Relaxed structures: amorphous SiO2/HfO2 with an oxide layer of 75% Nd and 25% Hg

Each slab has the added oxide between SiO2 below and HfO2 above. Learned potentials melted, quenched and relaxed it. DFT then relaxed only its middle, for up to 12 steps.

A slab (Hf24Hg2Nd6O107Si24), relaxed in r2SCAN:
163
Lattice="10.5 0 0 0 10.5 0 0 0 29" pbc="T T F"
O 1.71 0.561 5.017
O 2.025 3.406 5.144
O 2.77 6.049 5.407
O 9.518 6.581 5.396
O 8.828 3.955 5.455
O 4.935 7.755 5.52
O 2.35 8.626 5.524
O 10.242 9.147 5.49
Si 1.447 2 5.738
O 10.325 1.927 5.86
Si 1.227 9.735 5.86
O 7.623 1.511 5.965
Si 3.375 7.465 5.975
Si 2.111 4.739 6.12
O 7.717 8.217 6.071
Si 8.882 2.516 6.232
Si 9.522 5.212 6.239
Si 9.323 7.994 6.179
Si 6.15 8.318 6.491
O 0.576 4.932 6.619
O 5.924 9.937 6.583
Si 6.875 0.625 7.131
O 2.175 1.933 7.195
O 3.033 4.495 7.416
O 1.116 10.161 7.45
O 8.635 5.38 7.607
O 3.365 7.484 7.6
O 9.944 7.774 7.685
O 8.842 2.826 7.83
O 5.944 7.46 7.871
O 8.086 10.448 7.976
O 5.98 1.523 8.124
Si 1.67 0.915 8.347
Si 8.258 4.146 8.582
Si 4.543 7.228 8.69
Si 0.331 8.6 8.748
O 6.67 3.954 8.805
O 0.462 1.692 9.049
Si 3.28 4.472 8.989
Si 5.732 2.681 9.268
O 4.165 3.151 9.28
O 4.253 5.744 9.289
O 2.651 0.383 9.475
O 1.559 8.017 9.529
O 9.923 9.556 9.566
Si 8.444 10.282 9.634
O 1.801 4.511 9.761
O 9.307 4.461 9.764
O 4.214 8.304 9.816
O 8.869 1.171 10.409
Si 0.251 4.51 10.482
O 7.515 9.348 10.535
Si 10.418 1.642 10.595
O 6.249 2.2 10.69
Si 2.837 8.08 10.682
Si 2.453 0.436 11.161
O 0.227 3.088 11.272
O 0.835 0.61 11.406
O 0.286 5.806 11.416
O 2.703 9.396 11.591
O 2.96 6.869 11.652
O 3.344 1.515 11.836
O 8.603 7.331 11.959
Si 7.574 8.643 12.109
Si 6.108 2.876 12.215
O 4.958 3.969 12.16
Nd 2.889 4.64 12.421
O 7.552 3.544 12.608
Si 9.837 6.5 12.637
O 6.123 8.251 12.615
O 8.419 9.656 13.064
O 5.856 1.643 13.236
O 9.402 5.172 13.444
O 0.38 7.41 13.437
Nd 4.084 8.06 13.748
Hg 8.397 1.018 13.768
Hf 3.927 1.475 13.945
O 2.528 3.002 13.921
Si 8.245 4.142 13.987
O 3.354 5.657 14.308
O 3.408 10.159 14.277
O 8.961 2.771 14.661
Hg 0.31 8.795 14.884
O 7.34 4.931 15.013
Hf 3.213 4.031 15.623
O 4.239 2.313 15.697
O 4.917 8.151 15.801
Nd 6.32 6.512 16.329
O 0.39 10.143 16.286
O 1.469 3.786 16.492
Nd 0.058 1.955 16.587
O 4.598 5.033 16.733
Nd 4.604 9.559 17.664
O 6.621 8.368 18.033
O 1.764 1.131 18.137
O 9.44 3.224 18.248
O 2.514 8.861 18.283
O 6.369 0.516 18.384
O 9.504 0.64 18.378
O 9.598 8.573 18.361
O 9.415 5.848 18.53
O 6.368 5.857 18.51
O 2.813 6.113 18.508
Nd 0.963 4.659 18.628
Hf 0.776 9.793 18.57
Hf 4.461 4.815 18.731
Hf 7.959 9.73 18.819
O 6.002 3.402 18.902
O 3.152 3.402 19.017
Hf 7.909 4.481 19.035
O 4.554 8.398 19.806
Hf 2.44 1.807 19.948
Hf 2.679 7.459 19.946
Hf 6.217 1.744 19.977
Hf 9.645 1.938 20.009
Hf 9.689 7.22 20.005
Hf 6.211 7.281 20.018
O 0.876 8.431 20.135
O 0.81 3.042 20.224
O 4.342 0.984 20.345
O 7.903 8.395 20.33
O 0.81 0.488 20.426
O 7.979 3.051 20.4
O 7.911 0.537 20.468
O 7.889 5.825 20.544
O 4.542 5.876 20.485
O 0.89 5.995 20.499
O 2.642 1.787 22.138
O 6.142 1.794 22.143
O 9.636 1.791 22.132
O 2.651 7.035 22.133
O 6.157 7.042 22.137
O 9.641 7.037 22.128
O 2.647 4.508 22.334
O 6.146 4.515 22.34
O 9.646 4.508 22.329
O 2.649 9.76 22.325
O 6.147 9.764 22.332
O 9.643 9.763 22.322
Hf 0.895 0.375 22.611
Hf 4.397 0.378 22.623
Hf 7.895 0.382 22.617
Hf 0.896 5.621 22.615
Hf 4.397 5.626 22.622
Hf 7.899 5.63 22.619
Hf 2.643 3.037 23.725
Hf 6.144 3.044 23.729
Hf 9.642 3.038 23.721
Hf 2.648 8.289 23.716
Hf 6.152 8.292 23.721
Hf 9.647 8.291 23.712
O 0.887 1.741 24.086
O 4.39 1.744 24.099
O 7.895 1.749 24.095
O 0.894 4.185 24.149
O 0.896 6.994 24.081
O 4.402 6.995 24.092
O 7.907 6.998 24.094
O 0.898 9.435 24.136
O 4.397 9.435 24.145
O 7.9 9.442 24.143
O 4.391 4.187 24.154
O 7.896 4.192 24.15

A slab (Hf24Hg2Nd6O107Si24), relaxed in r2SCAN:
163
Lattice="10.5 0 0 0 10.5 0 0 0 30" pbc="T T F"
O 8.546 9.016 5.482
O 9.991 1.163 5.679
O 8.214 6.169 5.712
O 1.482 3.083 6.107
O 9.409 3.753 6.125
Si 7.879 7.685 6.246
Si 9.007 10.452 6.234
O 6.736 4.058 6.308
O 2.165 5.665 6.391
O 6.249 7.796 6.401
O 7.59 0.715 6.45
Si 10.462 2.546 6.468
Si 8.198 4.75 6.555
O 4.088 3.887 6.728
O 3.49 7.952 6.694
Si 2.477 4.132 6.875
O 5.176 10.099 6.917
Si 4.969 8.501 7.139
Si 2.273 7.023 7.289
O 0.841 7.789 7.338
Si 5.566 3.624 7.356
Si 6.334 0.602 7.469
O 9.816 9.944 7.559
O 5.664 2.043 7.669
O 8.616 7.689 7.683
O 10.492 2.224 8.051
Si 10.016 8.405 8.06
O 8.33 4.993 8.171
O 2.137 4.033 8.46
O 4.992 8.235 8.728
O 6.987 0.029 8.834
O 5.89 4.426 8.755
O 2.608 6.528 8.814
Si 7.31 4.896 9.435
Si 10.499 1.562 9.511
Si 2.469 5.137 9.627
O 0.143 8.59 9.562
O 2.913 9.297 9.583
O 1.232 0.558 9.659
O 9.21 0.703 9.894
O 7.158 6.412 10.103
Si 4.192 8.45 10.132
Si 1.374 9.53 10.121
Si 7.809 0.029 10.212
O 3.823 4.942 10.484
O 0.098 2.724 10.6
O 7.582 3.774 10.618
O 1.245 5.049 10.701
O 8.016 8.995 10.761
Si 6.928 7.771 11.042
O 5.586 8.741 10.95
O 5.162 2.796 11.117
O 7.104 1.071 11.242
O 3.438 7.74 11.426
Si 6.718 2.623 11.464
O 2.607 2.95 11.541
Si 1.122 3.597 11.462
Si 3.992 3.799 11.66
O 1.36 9.294 11.728
Si 2.68 8.721 12.518
O 6.861 7.234 12.551
O 0.586 3.685 12.94
O 6.91 2.943 13.061
O 4.333 4.429 13.094
O 3.507 9.91 13.199
O 2.063 7.676 13.636
Nd 6.685 5.279 13.808
Hg 10.46 7.865 13.953
Nd 6.192 8.992 14.157
O 0.428 1.23 14.276
O 7.05 0.622 14.378
Si 0.582 2.862 14.364
Si 6.446 2.104 14.495
O 8.562 8.194 14.487
O 4.834 2.204 14.685
O 4.343 8.013 14.883
O 2.075 2.952 15.03
O 9.872 3.682 15
Nd 3.091 0.611 15.217
Si 2.862 7.593 15.216
Hf 3.686 4.305 15.286
Hg 9.331 0.174 15.381
O 5.252 5.44 15.421
O 7.145 3.036 15.605
O 2.608 6.04 15.612
O 7.819 5.78 15.675
O 2.091 8.852 15.942
O 6.683 8.433 16.281
O 4.837 0.111 16.629
Hf 8.719 4.044 16.551
Hf 8.48 7.448 16.639
O 9.61 9.112 16.702
O 4.194 3.774 17.134
O 9.782 5.744 17.19
O 9.705 2.514 17.366
Nd 5.539 5.788 17.715
Hf 5.799 9.394 17.893
Nd 5.626 2.112 18.088
Nd 0.939 9.209 18.1
O 7.231 4.027 18.191
O 7.23 0.332 18.263
O 2.013 0.822 18.271
O 7.358 7.229 18.316
O 1.98 7.133 18.406
O 4.653 7.872 18.632
O 1.366 3.979 18.682
Hf 0.455 5.851 18.838
Hf 0.374 2.07 18.879
O 9.951 7.704 19.114
O 4.801 0.016 19.306
O 10.027 0.198 19.256
O 4.145 5.463 19.609
O 4.109 2.469 19.754
Hf 3.208 7.305 19.947
Hf 3.11 0.616 20.019
Hf 8.222 0.558 20.004
O 9.424 5.404 20.037
O 9.375 2.478 20.115
Hf 2.886 3.981 20.052
Hf 7.985 3.958 20.117
Hf 8.271 7.286 20.094
O 2.256 9.199 20.311
O 6.899 2.185 20.464
O 7.426 9.169 20.491
O 1.703 2.176 20.586
O 6.954 5.721 20.586
O 1.761 5.788 20.585
O 2.98 0.453 22.185
O 8.232 0.456 22.194
O 2.978 3.957 22.187
O 8.229 3.959 22.194
O 2.98 7.456 22.185
O 8.231 7.455 22.192
O 0.452 0.461 22.384
O 5.704 0.463 22.384
O 0.45 3.96 22.382
O 5.703 3.962 22.385
O 0.453 7.46 22.384
O 5.705 7.462 22.386
Hf 1.566 2.211 22.669
Hf 6.818 2.211 22.676
Hf 1.567 5.71 22.67
Hf 6.819 5.711 22.678
Hf 1.568 9.21 22.67
Hf 6.82 9.211 22.677
Hf 4.231 0.459 23.77
Hf 9.484 0.46 23.777
Hf 4.231 3.96 23.771
Hf 9.484 3.96 23.776
Hf 4.231 7.46 23.771
Hf 9.483 7.459 23.776
O 2.936 2.208 24.14
O 8.188 2.212 24.149
O 2.938 5.712 24.141
O 2.938 9.208 24.143
O 0.129 2.211 24.198
O 5.377 2.211 24.198
O 0.131 5.709 24.196
O 5.378 5.71 24.199
O 8.189 5.712 24.152
O 0.13 9.211 24.197
O 5.378 9.213 24.198
O 8.19 9.207 24.151

A slab (Hf24Hg2Nd6O107Si24), relaxed in r2SCAN:
163
Lattice="10.5 0 0 0 10.5 0 0 0 29" pbc="T T F"
O 1.194 2.421 5.032
O 9.444 0.815 5.391
O 1.853 4.984 5.414
O 3.773 2.955 5.457
O 1.628 7.661 5.509
Si 2.246 3.444 5.749
O 3.962 6.274 5.735
O 5.391 8.342 5.665
O 7.312 9.922 5.69
O 5.031 0.62 5.805
O 1.341 10.381 5.81
Si 0.433 1.247 5.853
O 9.752 8.802 5.98
Si 2.404 6.354 6.104
O 6.418 5.698 6.236
Si 0.856 8.887 6.248
Si 8.786 10.09 6.243
Si 5.823 9.786 6.279
Si 4.861 2.137 6.364
O 6.269 3.005 6.376
Si 5.295 6.881 6.379
Si 6.443 4.4 7.228
O 2.088 3.343 7.348
O 0.125 1.775 7.357
O 2.34 6.485 7.733
O 1.108 8.76 7.845
O 4.353 1.982 7.915
O 5.719 9.681 7.908
O 8.699 10.322 7.858
O 5.27 7.155 7.981
O 5.158 4.375 8.224
Si 0.986 2.712 8.337
O 7.704 4.504 8.259
Si 1.553 7.498 8.747
Si 5.941 8.342 8.836
O 0.121 3.906 8.984
Si 4.723 3 9.082
O 0.238 6.681 9.167
O 7.526 8.374 9.226
Si 8.431 9.753 9.354
O 1.427 1.681 9.482
O 5.982 2.384 9.862
Si 7.858 4.476 9.883
Si 0.107 5.251 9.895
O 2.477 8.041 9.936
O 3.498 0.04 10.011
O 7.652 0.396 10.225
O 3.547 2.822 10.183
O 5.098 8.463 10.182
O 9.685 9.392 10.35
O 8.32 2.995 10.396
Si 2.707 1.4 10.456
O 6.492 5.075 10.546
O 9.076 5.394 10.455
Si 3.624 9.012 10.625
Si 7.209 1.854 10.726
O 1.266 5.224 10.983
O 3.902 5.476 11.464
Si 5.472 5.299 11.796
O 2.104 1.095 11.897
Hg 8.957 8.103 11.92
Si 2.422 5.112 12.119
O 3.535 8.917 12.192
O 7.027 1.875 12.336
Nd 0.036 0.287 12.427
O 2.372 3.63 12.676
O 6.002 6.553 12.697
O 5.627 4.03 12.803
O 2.077 6.085 13.345
Si 6.854 3.112 13.412
Hg 7.912 6.208 13.417
O 0.646 8.723 13.389
O 8.222 3.954 13.639
O 8.645 10.127 13.55
O 3.937 1.305 13.979
Nd 2.88 9.751 14.093
O 1.094 0.936 14.291
Hf 2.307 2.524 14.281
Hf 0.869 7.138 14.547
O 9.44 6.267 14.703
O 6.38 2.75 14.878
Si 8.23 10.455 15.044
O 6.539 0.009 15.197
Nd 4.881 5.787 15.197
O 5.985 7.885 15.315
O 3.833 3.601 15.44
O 1.089 3.681 15.528
O 2.615 7.703 15.454
O 8.64 1.356 15.746
Hf 4.903 1.669 15.68
Nd 9.286 3.591 16.011
Si 5.746 9.282 16.013
O 4.296 9.996 16.05
O 8.597 9.47 16.287
O 2.956 1.65 16.467
O 0.314 7.215 16.481
O 6.417 5.634 16.81
Nd 8.254 7.144 16.9
O 3.59 5.681 17.023
Hf 2.496 3.802 17.113
O 6.013 1.683 17.446
Hf 2.216 7.238 17.467
O 6.365 9.29 17.542
Hf 7.793 0.61 17.71
O 9.18 5.13 17.701
O 1.411 9.28 17.745
O 1.108 2.218 17.914
Hf 2.316 0.528 18.028
O 1.448 5.364 17.997
O 8.693 2.397 18.108
O 3.857 7.912 18.511
O 3.814 3.345 18.604
Nd 5.213 5.575 18.842
O 9.223 7.551 18.933
O 9.204 0.061 18.987
O 3.938 0.363 19.102
Hf 10.37 5.679 19.181
Hf 10.234 2.035 19.314
Hf 5.249 2.122 19.288
Hf 10.491 9.021 19.282
Hf 5.237 9.093 19.287
O 6.5 0.383 19.688
O 1.186 7.339 19.661
O 6.297 7.453 19.74
O 1.109 0.41 19.766
O 6.316 3.734 19.762
O 0.459 3.844 19.841
O 5.114 2.102 21.397
O 10.364 2.104 21.395
O 5.112 5.605 21.396
O 10.362 5.605 21.394
O 5.112 9.103 21.394
O 10.363 9.106 21.394
O 2.392 2.096 21.591
O 7.641 2.098 21.592
O 2.391 5.595 21.591
O 7.641 5.596 21.593
O 2.391 9.097 21.591
O 7.641 9.097 21.59
Hf 1.278 0.347 21.88
Hf 6.528 0.346 21.879
Hf 1.278 3.846 21.879
Hf 6.528 3.848 21.881
Hf 1.279 7.347 21.877
Hf 6.528 7.347 21.88
Hf 3.864 2.096 22.981
Hf 9.115 2.097 22.981
Hf 3.863 5.596 22.98
Hf 9.115 5.597 22.979
Hf 3.864 9.095 22.979
Hf 9.114 9.096 22.98
O 10.41 3.852 23.35
O 2.719 0.345 23.405
O 5.16 0.348 23.352
O 7.969 0.346 23.404
O 10.41 0.351 23.353
O 2.718 3.845 23.406
O 7.969 3.846 23.408
O 5.159 3.851 23.352
O 2.719 7.345 23.404
O 7.97 7.346 23.405
O 5.159 7.351 23.352
O 10.41 7.352 23.35

A slab (Hf24Hg2Nd6O107Si24), relaxed in r2SCAN:
163
Lattice="10.5 0 0 0 10.5 0 0 0 30" pbc="T T F"
O 4.05 3.231 5.495
O 6.595 4.036 5.567
O 1.349 4.02 5.747
O 7.47 6.649 5.758
O 6.12 1.372 5.904
O 5.039 7.69 5.913
O 3.249 5.728 5.978
Si 5.555 2.891 6.08
O 6.96 9.418 6.115
Si 2.902 4.169 6.227
O 9.084 4.483 6.166
Si 7.578 5.099 6.332
Si 6.583 7.89 6.394
O 8.576 0.774 6.586
Si 0.034 3.964 6.732
Si 3.808 7.034 6.742
Si 7.029 0.372 6.841
O 2.605 8.134 6.851
O 0.008 2.388 7.12
O 0.534 10.145 7.084
Si 9.966 0.881 7.396
O 5.448 2.96 7.686
Si 1.488 8.949 7.737
O 2.979 3.756 7.819
O 0.316 5.029 7.923
O 6.995 5.216 7.867
O 6.71 7.757 8.019
O 4.504 6.445 8.116
O 0.514 7.755 8.293
O 6.599 0.377 8.465
Si 4.164 3.02 8.643
Si 6.077 6.374 8.585
O 2.411 9.719 8.823
O 9.461 0.794 8.926
Si 0.559 6.25 8.934
O 3.743 1.508 9.051
Si 7.889 0.296 9.55
O 2.061 6.096 9.61
Si 3.504 0.028 9.702
O 4.695 9.396 9.68
O 4.684 3.814 9.956
O 9.922 6.223 10.077
O 5.846 6.799 10.15
O 8.172 9.36 10.31
Si 4.989 8.126 10.673
O 7.2 0.899 10.92
Hg 0.791 0.201 11.051
O 2.87 0.237 11.162
Si 2.59 6.193 11.166
O 3.541 7.572 11.264
Si 4.83 4.064 11.568
Si 10.118 6.331 11.695
Si 7.26 9.849 11.665
O 5.963 8.849 11.756
O 3.646 5.169 11.854
O 1.187 5.884 11.95
O 6.275 4.657 11.996
O 10.151 7.903 12.165
O 4.428 2.742 12.387
O 8.939 5.463 12.361
Si 7.478 5.09 13.112
O 7.825 10.031 13.123
O 0.792 10.082 13.178
Si 0.368 8.495 13.532
O 2.313 1.752 13.714
O 6.976 6.511 13.751
Si 3.867 2.283 13.878
O 1.706 7.623 13.879
O 7.641 3.844 14.097
Si 1.284 0.713 14.42
O 4.843 1.089 14.378
Nd 4.708 6.816 14.376
Nd 7.15 1.601 14.631
O 9.768 8.537 14.705
O 5.606 8.785 14.704
O 4 3.542 14.881
Hf 7.571 8.518 14.856
O 10.409 1.288 15
O 1.944 10.223 15.512
Hg 1.445 7.435 15.939
O 7.814 10.236 15.887
O 5.255 5.583 16.293
O 3.853 7.78 16.37
Nd 4.215 10.341 16.407
O 7.559 7.483 16.468
O 6.132 2.138 16.63
Nd 10.06 10.225 16.689
Hf 4.336 3.419 16.943
O 3.137 1.851 17.084
O 3.107 5.255 17.254
Si 4.262 6.546 17.378
Nd 7.338 5.347 17.62
O 0.677 8.289 17.571
O 5.691 0.068 18.365
O 5.571 6.81 18.398
O 8.423 3.271 18.539
O 5.779 3.709 18.487
Nd 7.204 8.737 18.535
O 8.5 0.269 18.573
Hf 6.933 1.81 18.599
O 0.695 0.15 18.684
O 8.518 6.848 18.786
O 3.259 7.095 18.771
O 3.155 10.26 18.778
O 3.361 3.426 18.977
O 0.779 3.675 19.016
Hf 2.119 5.165 19.083
Hf 1.999 1.753 19.154
Hf 1.803 8.713 19.23
O 0.873 6.575 19.634
Hf 9.578 3.353 20.228
Hf 4.589 10.449 20.242
Hf 9.72 0.101 20.296
O 5.733 1.78 20.265
O 5.7 8.734 20.343
Hf 4.824 3.653 20.4
Hf 4.676 7.02 20.391
Hf 9.606 7.092 20.38
O 0.443 1.757 20.536
O 0.38 8.891 20.549
O 5.777 5.347 20.63
O 8.421 8.826 20.704
O 3.167 1.554 20.762
O 8.391 1.744 20.769
O 3.196 5.239 20.781
O 8.895 5.175 20.814
O 3.194 8.691 20.831
O 9.621 6.979 22.449
O 4.373 3.48 22.461
O 9.623 3.481 22.456
O 4.371 6.978 22.455
O 4.376 10.483 22.46
O 9.625 10.484 22.454
O 1.84 6.981 22.644
O 7.091 6.98 22.643
O 1.843 3.481 22.655
O 7.092 3.478 22.654
O 1.846 10.483 22.654
O 7.093 10.479 22.651
Hf 2.96 1.732 22.945
Hf 8.209 1.73 22.938
Hf 2.957 5.232 22.939
Hf 8.207 5.23 22.933
Hf 2.957 8.73 22.936
Hf 8.207 8.729 22.931
Hf 0.368 3.481 24.044
Hf 5.621 3.479 24.046
Hf 0.368 6.98 24.036
Hf 5.62 6.978 24.039
Hf 0.371 10.479 24.042
Hf 5.622 10.477 24.045
O 4.323 1.733 24.425
O 9.572 1.732 24.416
O 4.321 5.233 24.416
O 9.57 5.235 24.412
O 4.323 8.728 24.411
O 9.572 8.731 24.406
O 1.514 1.731 24.468
O 6.766 1.727 24.465
O 1.513 5.233 24.462
O 6.765 5.231 24.46
O 1.515 8.727 24.461
O 6.766 8.726 24.461

A slab (Hf24Hg2Nd6O107Si24), relaxed in r2SCAN:
163
Lattice="10.5 0 0 0 10.5 0 0 0 29" pbc="T T F"
O 5.556 5.339 5.203
O 2.915 6.08 5.23
O 3.831 10.454 5.242
O 4.749 7.971 5.324
O 6.627 9.704 5.346
O 1.243 9.675 5.477
Si 4.431 6.442 5.708
O 9.223 9.119 5.745
O 7.293 3.114 5.755
Si 5.069 9.499 5.782
O 1.045 4.351 5.864
O 0.517 7.113 5.862
Si 2.395 0.167 6.04
O 1.891 1.73 6.095
Si 1.555 5.878 6.119
O 9.864 2.401 6.167
Si 6.113 4.17 6.201
Si 0.204 8.68 6.254
Si 7.862 9.688 6.423
Si 0.844 2.901 6.6
Si 8.362 2.306 6.732
O 4.822 3.277 6.674
O 8.015 0.734 6.912
O 4.457 6.346 7.322
O 5.171 9.845 7.381
O 6.718 4.893 7.54
O 2.683 10.059 7.527
O 7.599 8.615 7.638
O 1.917 5.953 7.7
O 0.293 8.938 7.861
O 8.348 3.036 8.203
O 0.941 3.118 8.213
Si 4.509 2.993 8.253
Si 3.371 5.82 8.385
Si 4.021 10.445 8.363
O 3.85 1.557 8.452
Si 7.117 3.914 8.784
O 3.652 4.265 8.803
O 5.871 2.908 9.12
Si 7.618 8.65 9.274
Si 0.221 8.68 9.459
O 3.613 6.766 9.665
O 6.836 7.328 9.808
O 3.962 9.741 9.763
Si 0.768 3.322 9.857
O 9.145 8.584 9.851
O 6.917 9.987 9.86
O 0.886 10.031 10.02
O 7.263 4.724 10.168
O 0.925 7.389 10.154
O 1.433 4.784 10.268
O 1.644 2.054 10.502
O 9.846 3.349 10.556
Si 6.925 6.176 10.948
Si 1.27 0.611 11.149
Si 1.209 6.125 11.184
Si 3.999 6.819 11.239
Si 6.902 0.123 11.395
O 7.239 1.679 11.376
O 5.338 5.887 11.418
Si 3.988 9.832 11.363
Nd 5.406 3.012 11.572
O 5.218 0.296 11.768
O 4.255 8.309 11.822
O 2.61 10.489 11.912
O 2.672 6.269 11.986
O 10.495 0.687 12.13
O 8.007 6.35 12.063
O 0.142 6.073 12.37
O 7.528 9.634 12.441
Nd 9.218 4.087 12.589
O 6.91 3.747 13.022
O 3.757 2.717 13.063
Nd 9.162 8.18 13.304
O 1.056 8.493 13.614
Si 10.189 0.993 13.717
O 9.323 2.294 14.018
O 1.113 4.061 14.11
O 1.227 1.097 14.344
Hg 5.593 1.326 14.306
O 6.281 6.246 14.417
Hg 5.643 4.162 14.538
O 9.491 10.26 14.479
Hf 2.463 2.796 14.595
Nd 1.395 6.322 14.675
Hf 2.168 9.643 14.767
O 3.722 0.502 14.919
O 9.777 7.103 15.162
O 3.109 7.925 15.339
O 3.779 4.286 15.369
Si 6.639 6.713 15.872
O 7.393 8.136 15.981
Nd 9.011 0.875 16.581
O 1.816 9.835 16.701
O 2.374 2.62 16.781
O 7.685 5.735 16.8
O 7.66 2.75 16.924
O 5.339 6.393 16.907
O 10.278 2.701 17.081
O 2.586 5.912 17.114
Hf 9.111 7.522 17.089
O 5.04 2.615 17.237
O 10.34 5.778 17.198
O 4.964 9.28 17.184
O 9.836 9.325 17.222
Nd 3.699 0.714 17.344
Hf 3.697 7.691 17.281
Hf 3.614 4.148 17.443
Hf 8.973 4.176 17.555
O 7.358 0.475 18.154
Hf 6.459 2.341 18.578
O 7.51 7.706 18.607
O 2.189 7.908 18.608
Hf 0.836 9.564 18.604
Hf 1.02 2.427 18.662
Hf 1.154 6.008 18.707
Hf 6.279 9.374 18.699
Hf 6.38 5.963 18.759
O 2.114 0.731 18.919
O 2.185 4.143 18.898
O 7.493 4.224 18.979
O 4.899 4.473 19.039
O 10.124 0.78 19.064
O 10.227 7.61 19.085
O 5.107 0.699 19.192
O 10.172 4.192 19.194
O 4.934 7.6 19.153
O 0.848 2.464 20.783
O 6.098 2.464 20.781
O 0.85 5.965 20.785
O 6.099 5.966 20.783
O 0.852 9.459 20.788
O 6.1 9.462 20.784
O 3.572 2.472 20.977
O 8.821 2.463 20.975
O 3.57 5.975 20.979
O 8.822 5.967 20.979
O 3.572 9.47 20.978
O 8.823 9.464 20.978
Hf 4.687 0.72 21.264
Hf 9.937 0.715 21.265
Hf 4.686 4.223 21.265
Hf 9.937 4.216 21.265
Hf 4.689 7.721 21.267
Hf 9.941 7.716 21.27
Hf 2.101 2.471 22.367
Hf 7.349 2.464 22.365
Hf 2.101 5.971 22.371
Hf 7.352 5.965 22.368
Hf 2.104 9.469 22.372
Hf 7.353 9.464 22.368
O 0.806 0.721 22.74
O 6.054 0.718 22.739
O 0.805 4.221 22.741
O 6.055 4.219 22.739
O 0.81 7.715 22.746
O 6.06 7.716 22.741
O 3.247 0.722 22.789
O 8.497 0.714 22.79
O 3.248 4.222 22.791
O 8.497 4.213 22.788
O 3.253 7.723 22.798
O 8.502 7.716 22.796

A slab (Hf24Hg2Nd6O107Si24), relaxed in r2SCAN:
163
Lattice="10.5 0 0 0 10.5 0 0 0 29" pbc="T T F"
O 7.792 6.409 5.264
O 9.318 0.576 5.377
O 6.5 4.325 5.417
O 5.131 6.697 5.372
O 0.735 9.336 5.401
O 4.4 3.028 5.454
O 9.634 3.344 5.547
O 1.735 3.892 5.639
O 7.236 1.981 5.702
O 2.828 7.731 5.661
Si 6.416 5.857 5.838
O 10.344 5.91 5.755
Si 8.843 1.992 6.037
Si 5.953 2.95 6.018
O 9.013 8.357 6.017
Si 9.833 9.723 6.113
Si 0.259 4.372 6.158
Si 9.035 6.769 6.219
Si 2.049 9.017 6.258
Si 3.193 3.701 6.367
O 2.794 10.474 6.366
Si 3.943 6.858 6.474
O 3.531 5.275 6.848
O 3.059 2.506 7.489
O 6.294 5.914 7.468
O 9.304 1.963 7.606
O 5.747 2.725 7.607
Si 2.815 0.906 7.719
O 4.352 7.884 7.71
O 1.593 8.544 7.741
O 9.842 10.011 7.713
O 0.318 4.396 7.785
O 8.743 6.346 7.792
Si 10.226 0.905 8.44
O 1.346 0.961 8.409
O 3.918 0.04 8.604
Si 7.461 5.685 8.569
O 7.516 4.09 8.886
Si 4.183 8.91 8.97
Si 6.382 2.9 9.097
Si 0.565 4.793 9.346
O 0.771 6.469 9.334
Si 1.383 7.982 9.265
O 7.552 1.839 9.495
O 2.919 8.269 9.843
O 5.575 8.833 9.787
O 7.067 6.568 9.853
O 9.948 1.264 9.979
O 9.83 3.897 10.054
O 0.395 8.941 10.149
Si 8.892 2.506 10.244
O 1.928 4.419 10.153
O 5.338 3.062 10.283
O 8.231 8.902 10.267
Si 6.852 8.064 10.463
Hg 2.131 2.494 10.938
Si 9.592 8.818 11.164
Hg 1.885 0.118 11.836
O 8.38 2.364 11.759
O 9.687 7.33 11.794
O 6.609 7.937 12.032
O 9.617 9.988 12.286
Nd 5.795 2.479 12.532
Nd 3.362 5.354 12.6
O 3.451 3.067 12.88
O 9.357 4.972 12.886
O 5.601 5.636 12.918
O 2.048 8.885 12.935
Si 10.145 6.384 13.014
O 1.235 6.081 13.115
O 6.811 0.523 13.24
Hf 8.686 1.007 13.246
Si 5.914 7.174 13.287
O 4.374 7.811 13.364
O 10.088 2.503 13.807
O 7.524 3.26 13.868
Si 9.086 3.778 13.937
Si 3.362 9.016 13.878
O 4.01 10.49 13.957
O 9.78 7.051 14.447
O 6.769 7.632 14.591
O 5.316 2.303 14.921
O 3.394 5.275 14.955
Nd 2.969 2.088 15.102
O 8.275 1.218 15.377
O 2.94 8.558 15.392
Nd 5.911 0.044 15.537
O 8.966 4.27 15.484
Nd 1.449 6.745 15.471
O 1.25 0.532 15.835
Hf 6.934 3.18 15.934
Hf 8.399 7.759 15.856
O 9.55 9.34 15.922
O 5.832 4.82 16.118
Si 4.255 4.982 16.322
Hf 9.838 0.704 16.502
O 1.085 4.875 16.633
O 3.833 0.625 16.652
O 3.566 3.606 17.008
O 7.165 8.875 17.117
Hf 2.347 9.714 17.073
O 9.082 6.507 17.197
O 6.329 1.676 17.259
Hf 9.625 4.548 17.412
O 0.145 2.577 17.488
O 3.861 6.103 17.453
O 1.235 7.964 17.481
O 7.893 3.575 17.736
O 3.974 9.116 18.163
Hf 2.142 4.499 18.327
O 9.146 0.541 18.43
O 1.677 0.309 18.629
Nd 4.35 1.234 18.905
O 0.187 5.235 18.983
Hf 7.476 9.076 19.035
Hf 7.485 2.067 19.108
Hf 0.557 7.207 19.242
Hf 3.963 7.397 19.152
O 6.484 0.237 19.348
Hf 0.415 1.689 19.279
O 2.467 5.978 19.523
O 2.14 2.913 19.602
O 5.88 8.033 19.725
O 9.334 8.301 19.696
O 9.278 2.845 19.836
O 5.808 2.894 19.761
O 2.255 8.331 19.846
O 0.558 1.715 21.403
O 4.056 1.716 21.403
O 7.557 1.716 21.404
O 0.558 6.966 21.395
O 4.059 6.967 21.395
O 7.56 6.967 21.396
O 0.559 4.242 21.593
O 4.055 4.242 21.59
O 7.557 4.243 21.592
O 0.558 9.493 21.592
O 4.063 9.495 21.591
O 7.561 9.496 21.589
Hf 2.307 3.124 21.885
Hf 5.806 3.127 21.882
Hf 9.307 3.127 21.884
Hf 2.311 8.379 21.875
Hf 5.811 8.379 21.876
Hf 9.309 8.378 21.878
Hf 0.559 0.462 22.986
Hf 4.061 0.462 22.985
Hf 7.56 0.463 22.986
Hf 0.56 5.714 22.98
Hf 4.058 5.715 22.978
Hf 7.558 5.715 22.98
O 2.307 7.007 23.348
O 5.809 7.01 23.35
O 2.306 1.755 23.361
O 5.804 1.759 23.358
O 9.31 1.757 23.358
O 2.309 4.565 23.41
O 5.806 4.569 23.404
O 9.307 4.567 23.407
O 9.311 7.008 23.352
O 2.311 9.813 23.405
O 5.813 9.816 23.407
O 9.307 9.814 23.41
